Relaxed structures from a DFT study of an N vacancy near the interface of Si3N4 on the polar faces of GaN

They can include metastable forms and reference structures, such as a clean host or a free molecule. Learned potentials proposed many of the starting structures, and made any amorphous part.

A periodic cell (Ga75H21N145Si50, charge +3), relaxed in r2SCAN:
291
Lattice="11.4786 0 0 -0.4415 11.4701 0 -0.2932 -0.2245 23.9293" pbc="T T T"
H 7.197 10.282 0.095
N 10.144 1.167 0.381
N 6.737 1.671 0.577
N 9.135 4.329 0.631
N 1.687 0.404 0.838
N 0.723 3.528 0.835
N 6.107 4.914 0.758
N 3.023 5.765 0.847
N -0.03 6.543 0.753
N 2.18 8.846 0.813
N 10.551 9.57 0.797
N 3.774 2.719 0.864
N 8.306 7.285 0.933
N 5.265 8.065 0.872
N 4.425 11.208 0.93
Ga 8.661 2.367 1.11
N 7.436 10.349 1.074
Ga 9.256 10.903 1.332
Ga 0.393 1.635 1.358
Ga 5.615 3.108 1.399
Ga 4.72 6.248 1.418
Ga 1.811 7.04 1.447
Ga 3.938 9.388 1.416
Ga 0.852 10.155 1.393
Ga 3.352 0.885 1.505
Ga 2.531 4.093 1.501
Ga 10.885 4.755 1.491
Ga 7.82 5.496 1.46
Ga 10.095 7.82 1.45
Ga 7 8.547 1.578
Ga 6.593 0.13 1.771
N 8.716 2.437 3.143
N 0.324 1.711 3.324
N 5.65 3.202 3.333
N 9.22 10.892 3.302
N 3.449 0.927 3.438
N 2.546 3.982 3.422
N 10.93 4.773 3.377
N 7.856 5.503 3.366
N 4.796 6.286 3.372
N 1.683 7.066 3.385
N 10.084 7.816 3.365
N 3.909 9.353 3.366
N 0.809 10.094 3.359
N 6.996 8.568 3.474
N 6.559 0.161 3.603
Ga 1.652 0.422 4.005
Ga 10.057 1.203 3.967
Ga 6.999 1.989 4.04
Ga 3.879 2.709 4.043
Ga 0.784 3.465 4.024
Ga 9.167 4.203 3.969
Ga 6.08 4.995 4.009
Ga 3.014 5.78 4.014
Ga -0.069 6.559 4.036
Ga 8.33 7.283 4.046
Ga 2.129 8.849 4.025
Ga 10.539 9.618 4.007
Ga 5.207 8.063 4.052
Ga 7.495 10.35 4.088
Ga 4.301 11.119 4.102
N 10.067 1.204 5.929
N 9.193 4.229 5.911
N 6.099 5.002 5.942
N 10.524 9.624 5.948
N 1.669 0.436 5.962
N 6.997 1.978 5.968
N 3.895 2.725 5.978
N 0.796 3.48 5.96
N 3.013 5.78 5.956
N -0.078 6.551 5.967
N 8.33 7.306 5.968
N 5.215 8.073 5.981
N 2.126 8.855 5.965
N 7.458 10.374 6.005
N 4.325 11.136 6.024
Ga 6.55 0.181 6.609
Ga 3.428 0.948 6.628
Ga 0.358 1.705 6.622
Ga 8.758 2.467 6.612
Ga 5.655 3.23 6.616
Ga 2.563 3.999 6.606
Ga 10.96 4.757 6.585
Ga 7.87 5.513 6.561
Ga 4.777 6.277 6.596
Ga 1.701 7.064 6.589
Ga 10.093 7.851 6.604
Ga 6.992 8.584 6.594
Ga 3.886 9.343 6.621
Ga 0.806 10.128 6.626
Ga 9.218 10.892 6.626
N 10.977 4.771 8.532
N 7.873 5.543 8.491
N 4.787 6.271 8.537
N 1.711 7.07 8.524
N 10.104 7.887 8.546
N 6.994 8.607 8.524
N 6.542 0.183 8.562
N 3.436 0.956 8.573
N 0.377 1.708 8.587
N 8.755 2.481 8.551
N 5.659 3.225 8.555
N 2.565 3.998 8.554
N 3.891 9.342 8.55
N 0.816 10.134 8.588
N 9.213 10.899 8.573
Ga 9.196 4.288 9.132
Ga -0.06 6.58 9.119
Ga 8.331 7.331 9.11
Ga 5.232 8.066 9.125
Ga 10.083 1.213 9.201
Ga 6.988 1.966 9.191
Ga 3.887 2.736 9.212
Ga 0.817 3.495 9.225
Ga 6.127 5.006 9.156
Ga 3.009 5.78 9.173
Ga 2.132 8.84 9.198
Ga 7.439 10.384 9.176
Ga 4.311 11.133 9.163
Ga 1.7 0.432 9.272
Ga 10.543 9.665 9.266
N -0.058 6.619 11.042
N 8.349 7.366 11.024
N 10.063 1.238 11.136
N 9.191 4.341 11.055
N 6.146 4.987 11.107
N 3.007 5.781 11.118
N 5.252 8.045 11.056
N 7.426 10.395 11.141
N 4.272 11.097 11.099
N 6.993 1.961 11.163
N 3.892 2.751 11.165
N 0.809 3.513 11.223
N 2.155 8.815 11.153
N 1.718 0.425 11.256
N 10.557 9.737 11.294
Ga 10.954 4.857 11.638
Ga 6.471 0.153 11.698
Ga 8.777 2.563 11.691
Ga 5.664 3.221 11.747
Ga 7.872 5.625 11.722
Ga 4.795 6.258 11.66
Ga 10.096 7.893 11.689
Ga 7.008 8.587 11.667
Ga 3.942 9.287 11.696
Ga 0.347 1.699 11.842
Ga 1.684 7.032 11.754
Ga 9.126 10.991 11.84
Ga 3.488 0.961 11.858
Ga 2.58 4.033 11.874
Ga 0.935 10.095 11.945
H 3.765 1.149 13.443
H 0.224 1.51 13.389
N 6.071 0.004 13.533
N 8.988 2.958 13.543
N 10.808 5.21 13.59
N 8.1 5.799 13.649
N 4.975 6.125 13.561
N 10.032 7.833 13.593
N 7.012 8.298 13.558
N 1.443 7.102 13.707
N 4.112 8.692 13.719
N 2.888 4.236 13.768
N 9.017 -0.009 13.896
N 5.545 3.166 13.87
N 1.646 9.801 13.893
H -0.002 4.538 13.984
H 6.508 3.442 14.099
Si 9.156 4.579 14.088
Si 8.434 7.456 14.131
H 4.308 9.65 14.057
Si -0.192 6.855 14.197
Si 5.542 7.611 14.155
Si 4.496 4.66 14.27
H 0.371 2.649 14.397
Si 2.454 8.312 14.354
H 9.309 10.953 14.441
Si 5.598 1.366 14.543
Si 6.95 11.198 14.57
Si 8.832 1.698 14.668
N 7.25 1.402 15.228
N 0.501 3.332 15.157
Si 2.131 3.84 15.235
Si 0.954 10.585 15.17
N 1.582 0.784 15.511
N 10.726 10.615 15.603
N 9.205 4.303 15.755
N 8.54 7.987 15.809
N 4.661 0.547 15.895
N 10.066 1.735 15.911
N 5.808 7.666 15.867
N 6.611 10.24 15.917
N 3.322 2.832 15.956
N 4.542 5.006 15.979
N -0.378 6.818 15.992
N 2.974 7.744 16.123
Si -0.07 0.755 16.232
Si 10.542 3.341 16.162
Si 3.047 1.229 16.307
N 1.831 5.213 16.344
H 9.008 5.053 16.426
Si 7.106 8.664 16.396
Si 3.28 6.02 16.639
N 1.331 9.869 16.729
Si 0.277 5.529 16.858
Si 9.768 7.532 16.922
Si 5.274 10.944 16.855
Si 4.433 3.594 17.016
Si 4.602 7.986 16.956
H 6.329 2.25 17.072
Si -0.306 10.118 17.209
N 4.225 9.613 17.353
Si 2.554 9.087 17.491
N 11.073 4.133 17.583
N 5.606 2.547 17.732
N 9.336 6.336 17.948
N 10.389 8.836 17.91
N -0.062 0.256 17.952
N 2.573 1.387 17.955
H 6.766 5.927 17.989
N 4.139 6.675 18.04
N 6.987 8.831 18.129
N 6.711 0.184 18.175
H 1.889 0.715 18.282
N 3.45 4.145 18.343
H 8.839 2.273 18.71
Si 7.981 6.043 18.826
Si 7.293 10.44 18.873
Si 2.715 2.739 18.984
Si 5.755 1.347 19.138
N 9.779 2.307 19.104
Si 10.142 4.066 19.068
N 2.093 8.742 19.09
Si 10.4 0.708 19.337
Si 4.095 5.438 19.31
N 8.953 10.712 19.36
N 8.474 4.516 19.514
Si 10.052 9.287 19.526
Si 6.365 8.211 19.68
N -0.229 5.233 19.905
N 4.907 -0.141 20.021
N 3.986 2.186 20.027
N 1.448 3.113 20.085
N 5.488 4.7 20.107
N 4.755 8.218 20.233
N 2.728 6.004 20.316
N 7.322 6.931 20.259
Si 3.051 7.853 20.302
N 9.673 7.857 20.349
N 6.647 9.812 20.348
N 6.516 2.345 20.428
Si 7.151 3.977 20.422
N -0.077 9.846 20.434
Si 1.624 9.966 20.373
N 2.156 0.255 20.589
Si 1.319 4.834 20.673
Si 10.634 6.563 20.753
Si 3.762 0.696 20.864
Si 5.004 3.215 20.851
Si 4.727 9.866 20.935
H -0.397 10.639 21.008
N 11.024 0.923 21.082
Si 1.149 1.584 21.069
N 2.868 9.282 21.396
Si 8.412 7.565 21.457
H 7.71 1.009 21.578
N 0.376 7.285 21.817
H 0.187 8.283 21.829
Si 7.241 10.222 21.924
N 8.399 0.371 22.009
N 7.331 4.261 22.17
N 9.605 5.957 22.22
Si 9.841 1.24 22.438
N 4.494 3.614 22.427
N 0.781 4.844 22.383
N 4.1 0.987 22.519
N 10.137 3.014 22.465
H 5.48 6.104 22.537
N 8.058 8.833 22.458
N 5.564 10.433 22.467
N 1.66 2.271 22.569
Si 8.946 4.309 22.79
Si 5.765 4.715 22.946
Si 0.374 3.336 23.045
Si -0.142 6.175 22.993
Si 3.354 2.433 23.089
Si 5.3 0.198 23.423
H 1.946 8.636 23.718
H 10.183 9.316 23.707
H 5.026 7.87 23.782
H 7.958 7.246 23.86

A periodic cell (Ga75H21N145Si50, charge +3), relaxed in r2SCAN:
291
Lattice="11.4786 0 0 -0.4415 11.4701 0 -0.2932 -0.2245 23.9293" pbc="T T T"
H 7.366 10.361 0.043
N 10.154 1.226 0.444
N 9.157 4.389 0.711
N -0.021 6.606 0.671
N 1.702 0.453 0.824
N 6.954 1.935 0.755
N 3.826 2.745 0.846
N 0.742 3.594 0.83
N 6.109 4.987 0.782
N 3.035 5.819 0.81
N 10.551 9.633 0.811
N 5.266 8.11 0.891
N 2.184 8.901 0.878
N 4.397 11.192 0.915
N 8.295 7.356 0.956
N 7.447 10.417 1.044
Ga 8.711 2.493 1.267
Ga 0.412 1.694 1.368
Ga 5.681 3.176 1.44
Ga 4.727 6.289 1.428
Ga 1.778 7.061 1.419
Ga 10.107 7.859 1.432
Ga 0.846 10.217 1.431
Ga 9.264 10.972 1.376
Ga 3.35 0.956 1.52
Ga 2.567 4.136 1.476
Ga 10.916 4.853 1.489
Ga 7.825 5.566 1.493
Ga 3.94 9.374 1.513
Ga 6.637 0.3 1.627
Ga 6.999 8.624 1.585
N 0.35 1.754 3.328
N 8.774 2.505 3.26
N 9.226 10.945 3.325
N 3.468 0.967 3.433
N 5.654 3.262 3.374
N 2.564 4.023 3.399
N 10.951 4.829 3.378
N 7.863 5.554 3.395
N 4.801 6.33 3.378
N 1.688 7.102 3.368
N 10.094 7.859 3.355
N 3.914 9.387 3.416
N 0.812 10.142 3.378
N 6.559 0.211 3.502
N 6.998 8.624 3.476
Ga 1.671 0.466 4.018
Ga 10.087 1.251 4.005
Ga 7.011 2.024 4.032
Ga 0.801 3.516 4.016
Ga 9.192 4.268 4.008
Ga 6.086 5.042 4.034
Ga 3.018 5.82 4.012
Ga -0.059 6.607 4.04
Ga 8.336 7.338 4.047
Ga 2.124 8.879 4.036
Ga 10.536 9.657 4.013
Ga 3.894 2.757 4.05
Ga 5.223 8.094 4.074
Ga 7.475 10.417 4.068
Ga 4.337 11.171 4.091
N 9.2 4.273 5.941
N 10.523 9.651 5.948
N 1.68 0.466 5.963
N 10.083 1.232 5.951
N 6.999 1.999 5.966
N 3.898 2.752 5.982
N 0.806 3.516 5.953
N 6.1 5.034 5.963
N 3.017 5.808 5.952
N -0.074 6.586 5.967
N 8.328 7.341 5.969
N 5.22 8.096 5.993
N 2.128 8.88 5.968
N 7.45 10.411 5.991
N 4.337 11.166 6.012
Ga 6.552 0.211 6.62
Ga 3.439 0.973 6.629
Ga 0.371 1.738 6.62
Ga 8.759 2.494 6.607
Ga 5.661 3.253 6.619
Ga 2.572 4.027 6.608
Ga 10.969 4.791 6.588
Ga 7.867 5.551 6.573
Ga 4.776 6.303 6.611
Ga 1.706 7.089 6.59
Ga 10.089 7.877 6.601
Ga 6.993 8.62 6.596
Ga 3.892 9.375 6.618
Ga 0.806 10.156 6.619
Ga 9.212 10.918 6.62
N 8.752 2.489 8.546
N 10.975 4.792 8.532
N 7.86 5.558 8.503
N 4.779 6.282 8.549
N 1.711 7.08 8.52
N 10.087 7.896 8.538
N 6.985 8.618 8.527
N 3.894 9.356 8.544
N 6.538 0.194 8.569
N 3.438 0.966 8.569
N 0.379 1.733 8.572
N 5.659 3.233 8.56
N 2.576 4.014 8.553
N 0.81 10.148 8.57
N 9.201 10.911 8.563
Ga 9.187 4.295 9.11
Ga -0.064 6.606 9.106
Ga 8.317 7.343 9.117
Ga 5.224 8.075 9.139
Ga 10.09 1.224 9.178
Ga 6.987 1.974 9.196
Ga 3.889 2.74 9.22
Ga 0.826 3.516 9.208
Ga 6.113 5.012 9.169
Ga 3.005 5.794 9.189
Ga 2.131 8.856 9.182
Ga 10.535 9.672 9.236
Ga 7.43 10.39 9.178
Ga 4.307 11.143 9.173
Ga 1.693 0.449 9.257
N 9.174 4.323 11.036
N -0.076 6.646 11.026
N 8.32 7.35 11.037
N 10.079 1.224 11.112
N 6.124 4.971 11.125
N 2.993 5.787 11.138
N 5.234 8.028 11.072
N 2.142 8.823 11.118
N 7.414 10.375 11.144
N 4.268 11.095 11.104
N 1.685 0.437 11.216
N 7 1.95 11.17
N 3.889 2.733 11.171
N 0.815 3.548 11.186
N 10.533 9.718 11.239
Ga 10.937 4.872 11.554
Ga 6.465 0.142 11.707
Ga 8.794 2.536 11.662
Ga 7.856 5.595 11.709
Ga 4.778 6.239 11.701
Ga 10.065 7.899 11.674
Ga 6.979 8.571 11.689
Ga 3.918 9.284 11.698
Ga 0.355 1.738 11.829
Ga 5.659 3.194 11.766
Ga 1.669 7.056 11.753
Ga 9.135 10.969 11.776
Ga 3.452 0.938 11.87
Ga 2.591 4.027 11.875
Ga 0.892 10.1 11.888
H 3.601 1.028 13.44
H 0.287 1.773 13.378
N 9.143 2.867 13.516
N 10.794 5.231 13.515
N 6.134 -0.022 13.551
N 8.11 5.702 13.646
N 4.951 6.075 13.617
N 9.953 7.844 13.592
N 6.96 8.227 13.591
N 1.393 7.157 13.695
N 4.047 8.705 13.69
N 2.915 4.168 13.778
H 0.116 4.671 13.765
N 1.45 9.849 13.754
N 9.123 -0.125 13.864
N 5.603 3.115 13.886
H 6.557 3.441 14.087
Si 9.198 4.494 14.056
Si -0.235 6.883 14.144
Si 8.38 7.366 14.115
H 4.28 9.645 14.054
Si 5.453 7.59 14.182
Si 4.529 4.597 14.345
H 9.373 10.757 14.343
H 0.156 3.179 14.4
Si 2.35 8.432 14.359
Si 5.771 1.35 14.62
Si 8.972 1.586 14.619
Si 7.031 11.12 14.556
Si 1.049 10.808 15.05
N 7.422 1.334 15.194
Si 2.205 3.741 15.244
N 0.414 3.6 15.31
N 1.259 1.023 15.409
N 9.149 4.154 15.728
N 8.476 7.811 15.845
N 3.338 2.629 15.886
N -0.425 6.646 15.925
N 5.666 7.65 15.906
N 6.742 10.178 15.938
N 4.95 0.662 15.987
N 10.066 1.56 15.988
N -0.363 10.305 16.01
N 4.678 4.763 16.087
N 2.767 8.21 16.089
N 2.4 10.816 16.059
Si 2.952 1.035 16.277
Si 10.423 3.174 16.282
N 1.997 5.204 16.291
Si -0.082 0.571 16.394
H 8.859 4.879 16.368
Si 0.345 5.189 16.443
Si 7.046 8.562 16.425
Si 9.815 7.472 16.824
Si 4.329 7.952 16.888
Si 5.432 10.951 16.858
Si 4.485 3.286 17.002
Si 2.759 9.647 17.117
H 6.418 2.156 17.152
Si 3.43 5.38 17.16
N 4.435 9.606 17.514
N 11.017 4.074 17.58
Si 0.039 10.016 17.652
N 5.712 2.458 17.829
N 2.525 1.402 17.938
H 6.843 5.902 17.882
N -0.055 0.179 18.136
N 9.386 6.403 18.081
N 3.997 6.702 18.066
N 10.606 8.568 18.138
N 6.885 0.16 18.218
N 3.432 4.043 18.223
N 7.166 8.755 18.155
H 2.132 0.624 18.439
N 1.6 9.743 18.395
Si 7.954 5.923 18.848
Si 2.598 2.774 18.938
Si 7.362 10.365 18.871
H 8.768 2.227 19.147
N 9.784 2.242 19.149
Si 10.192 3.961 19.084
Si 5.91 1.287 19.156
Si 10.51 6.84 19.281
Si 10.412 0.663 19.472
N 8.48 4.423 19.497
N 8.963 10.657 19.476
N -0.209 5.397 19.747
Si 6.566 8.118 19.693
Si 10.029 9.308 19.716
Si 4.321 6.302 19.751
N 4.886 -0.117 19.96
N 1.249 3.146 20.021
N 3.77 2.329 20.125
N 5.435 4.901 20.144
Si 1.56 10.149 20.079
N 4.958 7.895 20.211
N 7.524 6.843 20.258
N 6.597 9.758 20.302
N 6.39 2.444 20.429
Si 7.139 4.006 20.5
N 2.626 6.109 20.537
N 9.88 7.82 20.48
N -0.061 9.884 20.513
N 2.13 0.328 20.578
Si 1.17 4.834 20.646
Si 4.712 9.676 20.653
Si 3.748 0.78 20.784
Si 4.88 3.387 20.751
N 2.771 9.181 20.934
Si 1.108 1.628 21.104
N 10.993 0.893 21.202
Si 2.159 7.602 21.218
H -0.329 10.646 21.153
Si 8.634 7.336 21.551
Si 7.196 10.073 21.908
H 0.262 8.454 22.025
N 8.323 0.256 22.129
N 0.716 7.542 22.116
N 7.335 4.294 22.217
H 7.525 0.879 22.299
N 0.664 4.895 22.305
N 5.362 10.113 22.338
N 4.498 3.637 22.41
N 9.514 6.008 22.402
N 8.093 8.722 22.351
N 4.045 0.93 22.474
Si 9.787 1.233 22.55
N 10.095 3.033 22.5
N 1.67 2.357 22.552
H 5.465 6.113 22.56
Si -0.259 6.251 22.849
Si 8.936 4.369 22.888
Si 0.347 3.389 23.049
Si 5.759 4.725 22.979
Si 3.387 2.451 23.073
Si 4.463 11.206 23.231
H 10.183 9.403 23.722
H 5.03 7.938 23.803
H 1.892 8.687 23.79
H 7.943 7.286 23.879

A periodic cell (Ga75H21N145Si50, charge +1), relaxed in r2SCAN:
291
Lattice="11.4786 0 0 -0.4415 11.4701 0 -0.2932 -0.2245 23.9293" pbc="T T T"
H 7.353 10.396 0.082
N 10.172 1.181 0.456
N 0.003 6.559 0.615
N 9.165 4.364 0.717
N 6.981 1.934 0.814
N 3.859 2.688 0.828
N 6.098 4.951 0.758
N 2.194 8.853 0.83
N 10.564 9.597 0.81
N 1.716 0.409 0.886
N 0.742 3.526 0.871
N 3.054 5.761 0.854
N 5.279 8.076 0.912
N 4.394 11.169 0.93
N 8.307 7.32 0.977
N 7.452 10.409 1.082
Ga 8.742 2.471 1.251
Ga 1.773 7.021 1.348
Ga 0.413 1.645 1.383
Ga 5.693 3.155 1.44
Ga 4.74 6.259 1.42
Ga 10.138 7.801 1.379
Ga 0.867 10.152 1.407
Ga 9.282 10.937 1.367
Ga 3.366 0.921 1.535
Ga 2.572 4.074 1.458
Ga 10.938 4.846 1.458
Ga 7.828 5.537 1.468
Ga 3.93 9.332 1.493
Ga 6.636 0.292 1.626
Ga 7.018 8.601 1.573
N 8.793 2.49 3.278
N 1.696 7.086 3.35
N 10.108 7.841 3.341
N 9.239 10.928 3.335
N 0.356 1.729 3.356
N 5.656 3.254 3.389
N 2.572 3.995 3.404
N 10.963 4.817 3.372
N 7.866 5.536 3.391
N 4.812 6.318 3.387
N 3.917 9.373 3.414
N 0.824 10.117 3.382
N 6.562 0.201 3.515
N 3.478 0.954 3.457
N 7.006 8.616 3.482
Ga 1.677 0.442 4.012
Ga 10.094 1.234 4.013
Ga 7.024 2.017 4.019
Ga 0.804 3.501 4.006
Ga 9.206 4.259 3.992
Ga 6.096 5.034 4.03
Ga 3.02 5.806 3.98
Ga -0.047 6.595 4.021
Ga 8.351 7.326 4.021
Ga 2.13 8.855 4.024
Ga 10.546 9.634 4
Ga 3.901 2.744 4.056
Ga 5.231 8.086 4.06
Ga 7.485 10.408 4.058
Ga 4.345 11.153 4.09
N 9.209 4.278 5.942
N 3.018 5.812 5.947
N 1.684 0.466 5.978
N 10.089 1.234 5.974
N 7.008 2.004 5.971
N 3.901 2.754 5.998
N 0.807 3.514 5.961
N 6.107 5.042 5.969
N -0.069 6.59 5.969
N 8.337 7.349 5.964
N 5.221 8.106 5.993
N 2.131 8.885 5.975
N 10.53 9.656 5.956
N 7.46 10.419 5.995
N 4.341 11.169 6.025
Ga 6.56 0.218 6.614
Ga 3.441 0.975 6.63
Ga 0.376 1.741 6.634
Ga 8.767 2.505 6.609
Ga 5.669 3.26 6.61
Ga 2.57 4.035 6.599
Ga 10.975 4.796 6.585
Ga 7.879 5.559 6.562
Ga 4.779 6.313 6.595
Ga 1.708 7.096 6.587
Ga 10.096 7.884 6.598
Ga 6.998 8.629 6.582
Ga 3.892 9.379 6.618
Ga 0.81 10.16 6.625
Ga 9.22 10.923 6.626
N 10.983 4.809 8.538
N 7.871 5.582 8.496
N 4.784 6.313 8.543
N 1.709 7.112 8.53
N 10.092 7.927 8.549
N 6.98 8.649 8.522
N 6.542 0.214 8.573
N 3.437 0.985 8.585
N 0.381 1.747 8.608
N 8.756 2.518 8.557
N 5.663 3.256 8.556
N 2.569 4.035 8.555
N 3.885 9.381 8.557
N 0.811 10.177 8.596
N 9.205 10.937 8.582
Ga 9.196 4.325 9.126
Ga 6.122 5.041 9.149
Ga -0.068 6.622 9.113
Ga 8.312 7.373 9.103
Ga 5.223 8.107 9.138
Ga 10.08 1.251 9.211
Ga 6.991 1.996 9.195
Ga 3.891 2.77 9.203
Ga 0.822 3.537 9.232
Ga 3.008 5.819 9.169
Ga 2.125 8.886 9.204
Ga 7.437 10.415 9.188
Ga 4.314 11.165 9.172
Ga 1.699 0.47 9.287
Ga 10.536 9.707 9.264
N -0.083 6.674 11.034
N 8.298 7.407 11.014
N 9.185 4.379 11.05
N 6.127 5.018 11.098
N 2.999 5.825 11.109
N 5.221 8.089 11.083
N 4.271 11.129 11.117
N 10.053 1.279 11.153
N 6.99 1.98 11.163
N 3.891 2.78 11.157
N 0.814 3.563 11.227
N 2.13 8.878 11.166
N 7.422 10.418 11.157
N 1.714 0.472 11.289
N 10.539 9.786 11.29
Ga 10.95 4.903 11.633
Ga 6.478 0.174 11.722
Ga 8.763 2.607 11.701
Ga 5.666 3.246 11.749
Ga 7.852 5.657 11.708
Ga 4.782 6.287 11.676
Ga 1.674 7.078 11.731
Ga 10.041 7.944 11.653
Ga 6.973 8.622 11.708
Ga 3.911 9.325 11.73
Ga 3.496 1.003 11.838
Ga 0.336 1.759 11.865
Ga 2.594 4.077 11.878
Ga 9.112 11.032 11.868
Ga 0.896 10.144 11.976
H 0.193 1.601 13.404
N 6.081 -0.053 13.55
H 3.912 1.188 13.462
N 9.917 7.909 13.544
N 8.918 3.02 13.555
N 10.779 5.284 13.561
N 8.052 5.83 13.626
N 4.973 6.152 13.568
N 1.392 7.168 13.645
N 6.932 8.337 13.61
N 2.966 4.258 13.738
N 5.586 3.161 13.806
N 4.003 8.718 13.798
N 8.997 0.022 13.937
H 6.559 3.386 14.043
H -0.02 4.655 14.02
N 1.514 9.867 13.954
Si 9.141 4.646 14.075
Si -0.262 6.966 14.102
Si 8.355 7.474 14.142
H 4.228 9.667 14.138
Si 5.454 7.64 14.2
Si 4.574 4.666 14.28
Si 2.313 8.395 14.391
Si 5.512 1.313 14.495
H 0.398 2.744 14.472
H 9.307 11.009 14.484
Si 6.932 11.19 14.643
Si 8.804 1.751 14.679
N 7.212 1.401 15.233
N 0.547 3.471 15.18
Si 2.2 3.897 15.205
Si 0.849 10.649 15.258
N 1.486 0.86 15.482
N 9.276 4.472 15.739
N 10.634 10.699 15.687
N 3.402 2.73 15.792
N -0.232 7.15 15.825
N 4.627 0.482 15.916
N 10.051 1.902 15.882
N 5.631 7.67 15.912
N 8.456 7.887 15.867
N 4.81 4.829 15.997
N 6.559 10.225 15.997
Si 10.595 3.515 16.202
Si -0.152 0.866 16.264
Si 2.993 1.185 16.254
N 2.141 5.261 16.281
N 2.544 7.873 16.254
H 9.035 5.215 16.38
Si 7.001 8.608 16.473
Si 1.207 6.626 16.644
H 6.664 2.178 16.766
Si 4.668 3.33 16.809
Si 9.882 7.67 16.84
Si 4.319 7.873 16.943
N 1.272 10.079 16.885
Si 5.173 10.862 16.94
Si 3.597 5.301 17.171
Si -0.376 10.275 17.323
N 4.109 9.527 17.373
N 6.016 2.59 17.466
Si 2.404 9.147 17.662
N 10.944 3.981 17.762
H 7.203 6.061 17.822
N 2.579 1.313 17.906
N 10.317 8.942 17.909
N -0.142 0.416 17.98
N 9.725 6.421 17.983
N 3.673 3.903 18.147
N 4.118 6.609 18.101
H 1.823 0.711 18.213
N 6.981 8.82 18.176
Si -0.208 5.648 18.287
N 6.56 0.135 18.35
H 8.916 2.135 18.547
Si 8.29 6.079 18.831
Si 6.056 1.703 18.923
Si 2.873 2.631 18.919
Si 7.285 10.406 18.971
N 1.959 8.577 19.192
N 9.574 2.129 19.329
Si 10.116 3.766 19.286
N 8.949 10.709 19.4
Si 10.392 0.647 19.464
N 8.558 4.529 19.505
Si 10.106 9.313 19.595
N 4.338 1.955 19.782
Si 4.299 6.201 19.841
Si 6.529 8.137 19.756
N -0.171 5.007 19.895
N 1.742 3.036 20.146
N 3.837 10.53 20.057
N 5.46 4.841 20.163
N 7.599 6.884 20.2
N 0.073 10.009 20.213
N 6.645 2.564 20.305
Si 1.858 10.015 20.317
N 4.953 7.75 20.35
N 6.713 9.711 20.391
Si 7.193 4.218 20.468
N 2.632 5.966 20.454
N 2.205 0.324 20.597
N 9.866 8.033 20.598
Si 3.87 0.516 20.697
Si 5.056 3.249 20.726
Si 1.328 4.718 20.709
Si 1.908 7.56 20.863
H -0.243 10.632 20.957
Si 1.205 1.57 21.118
H 10.817 7.898 21.061
Si 4.339 9.247 21.058
N 11.038 0.949 21.162
Si 8.668 7.353 21.554
N 2.703 8.922 21.605
H 7.693 0.761 21.676
N 0.571 7.353 21.826
Si 7.185 9.931 21.99
N 8.362 0.15 22.161
N 7.326 4.351 22.218
N 4.525 3.489 22.335
N 4.16 0.857 22.394
N 0.752 4.752 22.36
N 9.535 5.96 22.378
N 5.345 9.93 22.447
Si 9.792 1.194 22.529
N 10.076 2.99 22.53
N 7.927 8.531 22.539
N 1.679 2.219 22.639
H 5.308 6.038 22.551
Si -0.195 6.189 22.706
Si 8.947 4.375 22.879
Si 5.733 4.684 22.944
Si 3.407 2.333 23.05
Si 0.363 3.294 23.079
Si 4.429 11.078 23.223
H 1.935 8.644 23.729
H 10.259 9.355 23.717
H 5.04 7.917 23.824
H 7.932 7.329 23.899
